Relaxed structures: Fm-3m NaI(110) on P-4m2 CdZnTe2(100) [zincblende (110)]

1 cell of NaI(110) on 1 of CdZnTe2(100), with [1-10] along [010]; the film is strained by +0.0% and −1.8% in the plane and +1.0% along its normal. The learned potential PET-MAD placed the film on the substrate, for up to three pairs of terminations. DFT then relaxed up to 6 Å on each side of the interface, with the rest of the substrate held and the rest of the film rigid, and the same atoms of each slab alone.

The interface (5 Cd, 8 I, 8 Na, 10 Te and 5 Zn atoms), relaxed in r2SCAN+rVV10:
36
Lattice="4.4305 0 0 0 6.3806 0 0 0 51.84" pbc="T T F"
Te 4.429 1.645 6.67
Zn 2.212 2.778 7.459
Cd 0.002 0.088 9.014
Te 2.215 4.718 9.183
Te 0 1.727 11.338
Zn 2.215 3.19 11.338
Cd 0 0 13.554
Te 2.215 4.653 13.554
Te 0 1.727 15.769
Zn 2.215 3.19 15.769
Cd 0 0 17.984
Te 2.215 4.653 17.984
Te 0 1.727 20.2
Zn 2.215 3.19 20.2
Te 2.229 4.656 22.409
Cd 0.015 6.373 22.398
Te 0.022 1.75 24.595
Zn 2.237 3.22 24.641
Cd 0.031 6.228 26.579
Te 2.247 4.535 26.898
I 0.049 1.077 29.284
Na 0.048 4.176 29.299
Na 2.268 1.01 31.51
I 2.268 4.212 31.545
I 0.056 1.026 33.798
Na 0.056 4.217 33.807
Na 2.273 1.029 36.084
I 2.273 4.22 36.084
I 0.057 1.029 38.362
Na 0.057 4.22 38.362
Na 2.273 1.029 40.64
I 2.273 4.22 40.64
I 0.056 1.031 42.878
Na 0.062 4.223 43.007
Na 2.269 1.035 44.974
I 2.275 4.221 45.227

The strained slab of Fm-3m NaI(110) alone (8 I and 8 Na atoms), relaxed in r2SCAN+rVV10:
16
Lattice="4.4305 0 0 0 6.3806 0 0 0 30.24" pbc="T T F"
I 0.064 1.034 7.122
Na 0.06 4.226 7.397
Na 2.28 1.034 9.334
I 2.277 4.225 9.494
I 0.063 1.033 11.698
Na 0.062 4.223 11.752
Na 2.279 1.034 13.975
I 2.279 4.224 13.975
I 0.064 1.034 16.253
Na 0.064 4.224 16.253
Na 2.279 1.034 18.531
I 2.279 4.224 18.531
I 0.063 1.036 20.769
Na 0.068 4.227 20.898
Na 2.276 1.039 22.865
I 2.281 4.226 23.118

The interface (5 Cd, 8 I, 8 Na, 10 Te and 5 Zn atoms), relaxed in r2SCAN+rVV10:
36
Lattice="4.4305 0 0 0 6.3806 0 0 0 51.84" pbc="T T F"
Te 2.211 4.465 6.792
Cd 4.427 5.92 7.511
Zn 2.213 3.23 9.097
Te 4.428 1.747 9.157
Cd 0 0 11.361
Te 2.215 4.653 11.361
Te 0 1.727 13.576
Zn 2.215 3.19 13.576
Cd 0 0 15.791
Te 2.215 4.653 15.791
Te 0 1.727 18.006
Zn 2.215 3.19 18.006
Cd 0 0 20.222
Te 2.215 4.653 20.222
Zn 2.224 3.17 22.404
Te 0.009 1.715 22.452
Te 2.234 4.698 24.576
Cd 0.019 0.036 24.714
Zn 2.238 3.087 26.605
Te 0.023 1.658 26.98
I 2.245 4.49 29.048
Na 2.244 1.204 29.273
Na 0.033 4.394 31.321
I 0.032 1.215 31.477
Na 2.249 1.221 33.71
I 2.25 4.41 33.653
I 0.035 1.222 35.963
Na 0.035 4.412 35.963
Na 2.251 1.222 38.241
I 2.251 4.412 38.241
I 0.035 1.222 40.519
Na 0.035 4.412 40.519
I 2.249 4.414 42.757
Na 2.255 1.225 42.886
Na 0.032 4.418 44.853
I 0.037 1.223 45.107
